Relaxed structures from a DFT study of GaMe3 adsorbed on bare Co(0001)

They can include metastable forms and reference structures, such as a clean host or a free molecule. Learned potentials proposed many of the starting structures, and made any amorphous part.

A slab (C3Co64GaH9, net moment 115.6 μB), relaxed in r2SCAN+rVV10 with the first 32 atoms held:
77
Lattice="9.8533 0 0 -4.9267 8.5332 0 0 0 27" pbc="T T F"
Co 0 1.422 5
Co 2.463 1.422 5
Co 4.927 1.422 5
Co 7.39 1.422 5
Co -1.232 3.555 5
Co 1.232 3.555 5
Co 3.695 3.555 5
Co 6.158 3.555 5
Co -2.463 5.689 5
Co 0 5.689 5
Co 2.463 5.689 5
Co 4.927 5.689 5
Co -3.695 7.822 5
Co -1.232 7.822 5
Co 1.232 7.822 5
Co 3.695 7.822 5
Co 1.232 0.711 7.001
Co 3.695 0.711 7.001
Co 6.158 0.711 7.001
Co 8.622 0.711 7.001
Co 0 2.844 7.001
Co 2.463 2.844 7.001
Co 4.927 2.844 7.001
Co 7.39 2.844 7.001
Co -1.232 4.978 7.001
Co 1.232 4.978 7.001
Co 3.695 4.978 7.001
Co 6.158 4.978 7.001
Co -2.463 7.111 7.001
Co 0 7.111 7.001
Co 2.463 7.111 7.001
Co 4.927 7.111 7.001
Co 4.883 1.445 9.046
Co -1.274 3.578 9.047
Co 1.192 3.584 9.048
Co 3.657 3.577 9.05
Co -0.038 5.712 9.05
Co 4.889 5.711 9.045
Co 3.653 7.849 9.046
Co -0.025 1.433 9.083
Co 2.407 1.438 9.09
Co 7.353 1.448 9.056
Co 6.122 3.582 9.056
Co -2.507 5.733 9.086
Co 2.424 5.714 9.051
Co -1.288 7.837 9.091
Co 1.19 7.85 9.051
Co -3.718 7.855 9.121
Co 3.68 0.742 10.971
Co 6.125 0.735 10.98
Co 8.573 0.727 10.974
Co -0.044 2.882 10.962
Co 2.444 2.889 10.964
Co 4.896 2.862 10.979
Co 7.351 2.862 10.984
Co -1.256 4.979 10.963
Co 1.205 5.002 10.972
Co 3.663 4.998 10.969
Co 6.112 4.986 10.975
Co -0.007 7.131 10.965
Co 2.43 7.131 10.97
Co 4.867 7.116 10.972
Co 1.185 0.768 11.147
Co -2.473 7.101 11.149
H 1.306 2.064 12.853
H -1.302 6.544 12.851
Ga -3.858 7.772 13.188
C 1.168 1.235 13.58
C -2.078 6.863 13.58
H 4.425 5.841 13.946
H 3.537 7.377 13.943
H 0.242 1.474 14.108
H -2.337 5.954 14.127
H 2.028 1.325 14.25
C 4.498 6.908 14.16
H -1.556 7.57 14.23
H 4.711 7.034 15.227

A slab (C3Co64GaH9, net moment 115.6 μB), relaxed in r2SCAN+rVV10 with the first 32 atoms held:
77
Lattice="9.8533 0 0 -4.9267 8.5332 0 0 0 27" pbc="T T F"
Co 0 1.422 5
Co 2.463 1.422 5
Co 4.927 1.422 5
Co 7.39 1.422 5
Co -1.232 3.555 5
Co 1.232 3.555 5
Co 3.695 3.555 5
Co 6.158 3.555 5
Co -2.463 5.689 5
Co 0 5.689 5
Co 2.463 5.689 5
Co 4.927 5.689 5
Co -3.695 7.822 5
Co -1.232 7.822 5
Co 1.232 7.822 5
Co 3.695 7.822 5
Co 1.232 0.711 7.001
Co 3.695 0.711 7.001
Co 6.158 0.711 7.001
Co 8.622 0.711 7.001
Co 0 2.844 7.001
Co 2.463 2.844 7.001
Co 4.927 2.844 7.001
Co 7.39 2.844 7.001
Co -1.232 4.978 7.001
Co 1.232 4.978 7.001
Co 3.695 4.978 7.001
Co 6.158 4.978 7.001
Co -2.463 7.111 7.001
Co 0 7.111 7.001
Co 2.463 7.111 7.001
Co 4.927 7.111 7.001
Co 7.347 1.444 9.047
Co -0.04 1.45 9.048
Co -1.27 3.579 9.049
Co 3.658 3.577 9.044
Co 2.421 5.715 9.047
Co -1.275 7.845 9.046
Co 2.425 1.444 9.05
Co 4.89 1.448 9.056
Co 1.193 3.581 9.051
Co 6.115 3.599 9.086
Co -2.52 5.704 9.091
Co -0.042 5.716 9.051
Co 4.903 5.722 9.121
Co -3.751 7.838 9.091
Co 1.195 7.847 9.057
Co 3.67 7.833 9.083
Co 3.664 0.729 10.98
Co 6.12 0.729 10.984
Co 8.578 0.748 10.961
Co 1.212 0.755 10.965
Co 7.366 2.846 10.963
Co -0.026 2.868 10.972
Co 2.431 2.865 10.969
Co 4.88 2.853 10.975
Co -1.239 4.998 10.964
Co 1.198 4.998 10.97
Co 3.635 4.983 10.971
Co -2.478 7.142 10.971
Co -0.034 7.134 10.98
Co 2.415 7.127 10.974
Co 6.148 4.967 11.148
Co 4.88 7.167 11.148
H -2.535 4.409 12.854
H -4.853 8.462 12.855
Ga 4.763 5.636 13.186
C 6.536 4.715 13.581
C 4.876 7.63 13.581
H 3.181 3.716 13.947
H 2.305 5.258 13.95
H 6.273 3.8 14.114
H 3.959 7.867 14.124
C 3.263 4.782 14.161
H -2.802 5.415 14.244
H -4.106 7.718 14.237
H 3.482 4.904 15.228

A slab (C3Co64GaH9, net moment 115.7 μB), relaxed in r2SCAN+rVV10 with the first 32 atoms held:
77
Lattice="9.8533 0 0 -4.9267 8.5332 0 0 0 27" pbc="T T F"
Co 0 1.422 5
Co 2.463 1.422 5
Co 4.927 1.422 5
Co 7.39 1.422 5
Co -1.232 3.555 5
Co 1.232 3.555 5
Co 3.695 3.555 5
Co 6.158 3.555 5
Co -2.463 5.689 5
Co 0 5.689 5
Co 2.463 5.689 5
Co 4.927 5.689 5
Co -3.695 7.822 5
Co -1.232 7.822 5
Co 1.232 7.822 5
Co 3.695 7.822 5
Co 1.232 0.711 7.001
Co 3.695 0.711 7.001
Co 6.158 0.711 7.001
Co 8.622 0.711 7.001
Co 0 2.844 7.001
Co 2.463 2.844 7.001
Co 4.927 2.844 7.001
Co 7.39 2.844 7.001
Co -1.232 4.978 7.001
Co 1.232 4.978 7.001
Co 3.695 4.978 7.001
Co 6.158 4.978 7.001
Co -2.463 7.111 7.001
Co 0 7.111 7.001
Co 2.463 7.111 7.001
Co 4.927 7.111 7.001
Co -0.033 1.441 9.077
Co 2.42 1.438 9.064
Co 7.361 1.447 9.08
Co 4.894 1.453 9.067
Co -1.268 3.568 9.081
Co 1.188 3.569 9.063
Co 3.668 3.573 9.065
Co 6.126 3.574 9.077
Co -2.507 5.701 9.067
Co -0.034 5.71 9.057
Co 2.43 5.708 9.056
Co 4.898 5.704 9.065
Co -1.268 7.843 9.053
Co 1.196 7.841 9.057
Co -3.73 7.851 9.064
Co 3.661 7.853 9.064
Co 1.213 0.722 11.048
Co 3.666 0.723 10.97
Co 6.13 0.684 10.98
Co 8.584 0.721 11.042
Co -0.028 2.872 11.042
Co 2.453 2.877 10.961
Co 4.885 2.851 11.039
Co 7.345 2.871 11.026
Co -1.222 5.016 10.98
Co 1.199 4.97 11.013
Co 3.622 5.019 10.987
Co 6.132 5.01 11.039
Co -2.488 7.13 10.97
Co -0.052 7.141 11.019
Co 2.453 7.142 11.015
Co 4.893 7.103 10.961
C -0.021 1.434 12.668
C 6.135 3.569 12.663
Ga 1.207 6.411 12.939
H 0.869 0.921 13.086
H 8.955 0.916 13.101
H -0.013 2.453 13.101
H 5.249 3.059 13.089
H 7.018 3.059 13.097
H 6.132 4.591 13.09
C 1.211 6.41 14.889
H 1.284 5.387 15.26
H 0.29 6.86 15.261
H 2.062 6.983 15.259

A slab (C3Co64GaH9, net moment 115.5 μB), relaxed in r2SCAN+rVV10 with the first 32 atoms held:
77
Lattice="9.8533 0 0 -4.9267 8.5332 0 0 0 27" pbc="T T F"
Co 0 1.422 5
Co 2.463 1.422 5
Co 4.927 1.422 5
Co 7.39 1.422 5
Co -1.232 3.555 5
Co 1.232 3.555 5
Co 3.695 3.555 5
Co 6.158 3.555 5
Co -2.463 5.689 5
Co 0 5.689 5
Co 2.463 5.689 5
Co 4.927 5.689 5
Co -3.695 7.822 5
Co -1.232 7.822 5
Co 1.232 7.822 5
Co 3.695 7.822 5
Co 1.232 0.711 7.001
Co 3.695 0.711 7.001
Co 6.158 0.711 7.001
Co 8.622 0.711 7.001
Co 0 2.844 7.001
Co 2.463 2.844 7.001
Co 4.927 2.844 7.001
Co 7.39 2.844 7.001
Co -1.232 4.978 7.001
Co 1.232 4.978 7.001
Co 3.695 4.978 7.001
Co 6.158 4.978 7.001
Co -2.463 7.111 7.001
Co 0 7.111 7.001
Co 2.463 7.111 7.001
Co 4.927 7.111 7.001
Co 3.649 7.843 9.049
Co -0.019 1.435 9.095
Co 2.412 1.44 9.108
Co 4.88 1.446 9.058
Co 7.351 1.448 9.052
Co -1.274 3.575 9.051
Co 1.189 3.58 9.059
Co 3.651 3.575 9.054
Co 6.113 3.577 9.063
Co -2.511 5.715 9.051
Co -0.045 5.712 9.054
Co 2.421 5.713 9.052
Co 4.888 5.714 9.051
Co -1.274 7.847 9.062
Co 1.188 7.846 9.053
Co -3.735 7.871 9.098
Co 3.683 0.72 11.011
Co 6.128 0.732 10.97
Co 8.565 0.731 10.967
Co -0.047 2.879 10.973
Co 2.429 2.891 11.006
Co 4.891 2.865 10.979
Co 7.353 2.867 10.985
Co -1.268 4.997 10.979
Co 1.193 5.004 10.97
Co 3.663 5 10.969
Co 6.126 4.995 10.985
Co -2.493 7.113 10.974
Co -0.032 7.124 10.97
Co 2.423 7.128 10.975
Co 4.88 7.11 10.968
Co 1.177 0.721 11.202
H 0.036 0.048 12.822
Ga 2.57 1.528 13.206
C 0.781 0.525 13.501
H -0.82 7.938 13.642
H 1.571 3.945 13.652
H 5.043 0.902 13.847
H 3.332 3.943 13.886
C 4.062 0.443 13.978
C 2.421 3.355 14.001
H 0.196 1.249 14.072
H -3.816 8.233 14.139
H 3.831 0.437 15.051
H 2.274 3.157 15.07

A slab (C3Co64GaH9, net moment 115.3 μB), relaxed in r2SCAN+rVV10 with the first 32 atoms held:
77
Lattice="9.8533 0 0 -4.9267 8.5332 0 0 0 27" pbc="T T F"
Co 0 1.422 5
Co 2.463 1.422 5
Co 4.927 1.422 5
Co 7.39 1.422 5
Co -1.232 3.555 5
Co 1.232 3.555 5
Co 3.695 3.555 5
Co 6.158 3.555 5
Co -2.463 5.689 5
Co 0 5.689 5
Co 2.463 5.689 5
Co 4.927 5.689 5
Co -3.695 7.822 5
Co -1.232 7.822 5
Co 1.232 7.822 5
Co 3.695 7.822 5
Co 1.232 0.711 7.001
Co 3.695 0.711 7.001
Co 6.158 0.711 7.001
Co 8.622 0.711 7.001
Co 0 2.844 7.001
Co 2.463 2.844 7.001
Co 4.927 2.844 7.001
Co 7.39 2.844 7.001
Co -1.232 4.978 7.001
Co 1.232 4.978 7.001
Co 3.695 4.978 7.001
Co 6.158 4.978 7.001
Co -2.463 7.111 7.001
Co 0 7.111 7.001
Co 2.463 7.111 7.001
Co 4.927 7.111 7.001
Co 6.114 3.576 9.048
Co -0.032 1.439 9.077
Co 2.419 1.441 9.097
Co 4.879 1.436 9.069
Co 7.347 1.447 9.054
Co -1.27 3.578 9.051
Co 1.198 3.576 9.068
Co 3.643 3.576 9.067
Co -2.504 5.716 9.051
Co -0.043 5.712 9.056
Co 2.422 5.718 9.06
Co 4.886 5.712 9.057
Co 1.194 7.843 9.062
Co 3.658 7.845 9.069
Co -3.736 7.856 9.08
Co -1.269 7.854 9.069
Co 6.12 0.728 10.973
Co 8.575 0.74 11.001
Co -0.057 2.878 10.969
Co 2.424 2.872 11.049
Co 4.915 2.877 10.966
Co 7.353 2.859 10.968
Co -1.262 5 10.979
Co 1.204 5.004 10.977
Co 3.655 4.995 10.974
Co 6.119 4.998 10.966
Co -2.493 7.105 10.968
Co -0.025 7.132 10.979
Co 2.428 7.131 11.014
Co 4.896 7.116 11.012
Co 1.179 0.723 11.082
Co 3.664 0.725 11.056
C 2.49 1.476 12.679
H 1.622 0.972 13.142
H 3.388 0.977 13.098
H 2.496 2.505 13.091
Ga 4.035 8.072 13.13
H 7.801 1.817 13.74
H 5.511 5.945 13.667
C 4.97 6.707 14.225
C 8.078 0.902 14.262
H 7.168 0.441 14.658
H 4.206 6.222 14.839
H 5.666 7.23 14.887
H 8.74 1.142 15.098

A slab (C3Co64GaH9, net moment 103.2 μB), relaxed in rev-vdW-DF2 with the first 32 atoms held:
77
Lattice="9.8918 0 0 -4.9459 8.5665 0 0 0 27.1053" pbc="T T F"
Co 0 1.428 5.019
Co 2.473 1.428 5.019
Co 4.946 1.428 5.019
Co 7.419 1.428 5.019
Co -1.237 3.569 5.019
Co 1.237 3.569 5.019
Co 3.709 3.569 5.019
Co 6.182 3.569 5.019
Co -2.473 5.711 5.019
Co 0 5.711 5.019
Co 2.473 5.711 5.019
Co 4.946 5.711 5.019
Co -3.709 7.853 5.019
Co -1.237 7.853 5.019
Co 1.237 7.853 5.019
Co 3.709 7.853 5.019
Co 1.237 0.714 7.028
Co 3.709 0.714 7.028
Co 6.182 0.714 7.028
Co 8.656 0.714 7.028
Co 0 2.855 7.028
Co 2.473 2.855 7.028
Co 4.946 2.855 7.028
Co 7.419 2.855 7.028
Co -1.237 4.997 7.028
Co 1.237 4.997 7.028
Co 3.709 4.997 7.028
Co 6.182 4.997 7.028
Co -2.473 7.139 7.028
Co 0 7.139 7.028
Co 2.473 7.139 7.028
Co 4.946 7.139 7.028
Co 0.017 1.42 9.077
Co 2.474 1.42 9.093
Co 4.952 1.426 9.064
Co 7.428 1.424 9.063
Co -1.229 3.563 9.067
Co 1.241 3.566 9.058
Co 3.72 3.564 9.06
Co 6.19 3.564 9.06
Co -2.465 5.713 9.072
Co 0.006 5.706 9.063
Co 2.48 5.707 9.057
Co 4.953 5.715 9.07
Co -1.237 7.845 9.072
Co 1.246 7.849 9.06
Co 3.721 7.845 9.07
Co -3.703 7.851 9.088
Co 3.741 0.722 11.022
Co 6.191 0.713 11.003
Co 8.64 0.724 10.995
Co 0.008 2.852 11.005
Co 2.474 2.866 11.013
Co 4.95 2.857 11.022
Co 7.421 2.852 11.015
Co -1.229 4.993 11.007
Co 1.239 4.995 10.997
Co 3.715 4.991 10.994
Co 6.185 4.961 10.993
Co 0.004 7.132 10.995
Co 2.474 7.133 10.998
Co 1.241 0.71 11.095
Co -2.469 7.132 11.061
Co 4.941 7.132 11.056
C -3.744 7.791 12.671
H 1.161 0.234 13.145
Ga 3.546 2.096 13.149
H 5.259 7.237 13.07
H -2.848 7.279 13.101
H -0.479 8.222 13.691
H 2.322 4.36 13.767
C 4.282 0.585 14.244
C 2.749 3.512 14.316
H 5.242 0.944 14.649
H 1.968 3.044 14.935
H 3.556 3.872 14.975
H 3.589 0.396 15.079

A slab (C3Co64GaH9, net moment 105.9 μB), relaxed in vdW-DF2 with the first 32 atoms held:
77
Lattice="10.2031 0 0 -5.1016 8.8362 0 0 0 27.9585" pbc="T T F"
Co 0 1.472 5.178
Co 2.55 1.472 5.178
Co 5.102 1.472 5.178
Co 7.652 1.472 5.178
Co -1.276 3.681 5.178
Co 1.276 3.681 5.178
Co 3.826 3.681 5.178
Co 6.377 3.681 5.178
Co -2.55 5.891 5.178
Co 0 5.891 5.178
Co 2.55 5.891 5.178
Co 5.102 5.891 5.178
Co -3.826 8.1 5.178
Co -1.276 8.1 5.178
Co 1.276 8.1 5.178
Co 3.826 8.1 5.178
Co 1.276 0.736 7.249
Co 3.826 0.736 7.249
Co 6.377 0.736 7.249
Co 8.928 0.736 7.249
Co 0 2.945 7.249
Co 2.55 2.945 7.249
Co 5.102 2.945 7.249
Co 7.652 2.945 7.249
Co -1.276 5.155 7.249
Co 1.276 5.155 7.249
Co 3.826 5.155 7.249
Co 6.377 5.155 7.249
Co -2.55 7.363 7.249
Co 0 7.363 7.249
Co 2.55 7.363 7.249
Co 5.102 7.363 7.249
Co 0.013 1.465 9.359
Co 2.564 1.465 9.362
Co 5.114 1.464 9.359
Co 7.666 1.465 9.36
Co -1.263 3.674 9.359
Co 1.289 3.674 9.359
Co 3.839 3.674 9.358
Co 6.391 3.674 9.359
Co -2.538 5.882 9.359
Co 0.013 5.883 9.36
Co 2.564 5.883 9.359
Co 5.115 5.883 9.36
Co -3.813 8.092 9.358
Co -1.262 8.092 9.359
Co 1.289 8.092 9.359
Co 3.839 8.092 9.358
Co 1.287 0.731 11.363
Co 3.835 0.731 11.363
Co 6.387 0.731 11.359
Co 8.938 0.731 11.358
Co 0.009 2.94 11.357
Co 2.561 2.938 11.363
Co 5.113 2.94 11.357
Co 7.663 2.94 11.362
Co -1.266 5.148 11.362
Co 1.285 5.148 11.358
Co 3.837 5.148 11.358
Co 6.388 5.148 11.362
Co -2.54 7.356 11.357
Co 0.01 7.357 11.359
Co 2.561 7.357 11.36
Co 5.112 7.357 11.358
H -0.033 0.948 14.517
H 5.135 1.042 14.522
H 1.605 3.909 14.518
H 3.386 3.943 14.516
H -4.217 8.258 14.513
H -0.828 8.32 14.517
Ga 2.542 1.457 14.783
C 0.814 0.417 14.956
C 4.307 0.481 14.96
C 2.505 3.474 14.958
H 0.617 0.296 16.028
H 4.506 0.367 16.032
H 2.502 3.704 16.03

A slab (C3Co64GaH9, net moment 102.5 μB), relaxed in rev-vdW-DF2 with the first 32 atoms held:
77
Lattice="9.8918 0 0 -4.9459 8.5665 0 0 0 27.1053" pbc="T T F"
Co 0 1.428 5.019
Co 2.473 1.428 5.019
Co 4.946 1.428 5.019
Co 7.419 1.428 5.019
Co -1.237 3.569 5.019
Co 1.237 3.569 5.019
Co 3.709 3.569 5.019
Co 6.182 3.569 5.019
Co -2.473 5.711 5.019
Co 0 5.711 5.019
Co 2.473 5.711 5.019
Co 4.946 5.711 5.019
Co -3.709 7.853 5.019
Co -1.237 7.853 5.019
Co 1.237 7.853 5.019
Co 3.709 7.853 5.019
Co 1.237 0.714 7.028
Co 3.709 0.714 7.028
Co 6.182 0.714 7.028
Co 8.656 0.714 7.028
Co 0 2.855 7.028
Co 2.473 2.855 7.028
Co 4.946 2.855 7.028
Co 7.419 2.855 7.028
Co -1.237 4.997 7.028
Co 1.237 4.997 7.028
Co 3.709 4.997 7.028
Co 6.182 4.997 7.028
Co -2.473 7.139 7.028
Co 0 7.139 7.028
Co 2.473 7.139 7.028
Co 4.946 7.139 7.028
Co 0.006 1.424 9.079
Co 2.473 1.419 9.068
Co 4.951 1.434 9.07
Co 7.429 1.428 9.075
Co -1.231 3.56 9.075
Co 1.234 3.563 9.06
Co 3.721 3.564 9.066
Co 6.186 3.567 9.079
Co -2.476 5.703 9.07
Co 0.003 5.71 9.052
Co 2.478 5.708 9.053
Co 4.956 5.704 9.066
Co -3.702 7.857 9.068
Co -1.233 7.851 9.054
Co 1.239 7.851 9.052
Co 3.714 7.858 9.06
Co 3.714 0.707 10.996
Co 6.185 0.674 10.996
Co 2.494 2.869 10.982
Co 7.4 2.866 11.032
Co -1.201 5.014 10.996
Co 1.236 4.976 11.007
Co 3.672 5.019 11.002
Co -2.465 7.138 10.996
Co -0.019 7.15 11.011
Co 2.491 7.15 11.007
Co 4.945 7.114 10.982
Co 1.247 0.708 11.059
Co 8.655 0.71 11.051
Co 0.003 2.857 11.051
Co 4.94 2.852 11.057
Co 6.183 5.004 11.057
C 0.008 1.423 12.654
C 6.184 3.568 12.655
Ga 1.222 6.433 12.946
H 0.91 0.901 13.065
H 9.017 0.9 13.095
H 0.024 2.45 13.094
H 5.286 3.055 13.082
H 7.071 3.056 13.098
H 6.179 4.602 13.082
C 1.256 6.41 14.916
H 1.043 5.394 15.277
H 2.247 6.721 15.273
H 0.495 7.1 15.306

A slab (C3Co64GaH9, net moment 105 μB), relaxed in vdW-DF2 with the first 32 atoms held:
77
Lattice="10.2031 0 0 -5.1016 8.8362 0 0 0 27.9585" pbc="T T F"
Co 0 1.472 5.178
Co 2.55 1.472 5.178
Co 5.102 1.472 5.178
Co 7.652 1.472 5.178
Co -1.276 3.681 5.178
Co 1.276 3.681 5.178
Co 3.826 3.681 5.178
Co 6.377 3.681 5.178
Co -2.55 5.891 5.178
Co 0 5.891 5.178
Co 2.55 5.891 5.178
Co 5.102 5.891 5.178
Co -3.826 8.1 5.178
Co -1.276 8.1 5.178
Co 1.276 8.1 5.178
Co 3.826 8.1 5.178
Co 1.276 0.736 7.249
Co 3.826 0.736 7.249
Co 6.377 0.736 7.249
Co 8.928 0.736 7.249
Co 0 2.945 7.249
Co 2.55 2.945 7.249
Co 5.102 2.945 7.249
Co 7.652 2.945 7.249
Co -1.276 5.155 7.249
Co 1.276 5.155 7.249
Co 3.826 5.155 7.249
Co 6.377 5.155 7.249
Co -2.55 7.363 7.249
Co 0 7.363 7.249
Co 2.55 7.363 7.249
Co 5.102 7.363 7.249
Co 0.007 5.891 9.343
Co 2.556 5.888 9.344
Co -1.267 8.095 9.344
Co 1.278 8.093 9.343
Co 0.009 1.468 9.367
Co 2.549 1.461 9.36
Co 5.108 1.482 9.358
Co 7.668 1.474 9.37
Co -1.269 3.667 9.369
Co 1.272 3.675 9.352
Co 3.842 3.674 9.353
Co 6.384 3.678 9.366
Co -2.556 5.881 9.358
Co 5.116 5.881 9.354
Co -3.817 8.107 9.36
Co 3.831 8.106 9.352
Co 3.831 0.73 11.338
Co 6.382 0.691 11.329
Co 2.582 2.962 11.322
Co -1.234 5.172 11.329
Co 3.787 5.177 11.338
Co 5.103 7.328 11.322
Co -2.543 7.363 11.338
Co 1.282 0.732 11.414
Co 8.934 0.735 11.401
Co 0.004 2.941 11.401
Co 5.101 2.941 11.406
Co 7.622 2.963 11.381
Co 1.275 5.125 11.371
Co 6.381 5.157 11.406
Co -0.02 7.375 11.384
Co 2.576 7.378 11.371
C 0.003 1.471 13.167
C 6.397 3.67 13.166
Ga 1.278 6.626 13.36
H 0.889 0.96 13.571
H 9.328 0.956 13.581
H 0.009 2.489 13.581
H 5.512 3.162 13.574
H 7.278 3.162 13.583
H 6.395 4.691 13.574
C 1.33 6.591 15.376
H 1.298 5.556 15.718
H 2.252 7.061 15.72
H 0.471 7.134 15.77
